Relaxed crystal structures

ZnSnAs2 (R-3m), relaxed in r2SCAN:
{"group": "R-3m", "cell": {"a": 3.908, "c": 18.784}, "sites": [["Zn", "3a", 0, 0, 0], ["Sn", "3b", 0, 0, 0.5], ["As", "6c", 0, 0, 0.2573]]}
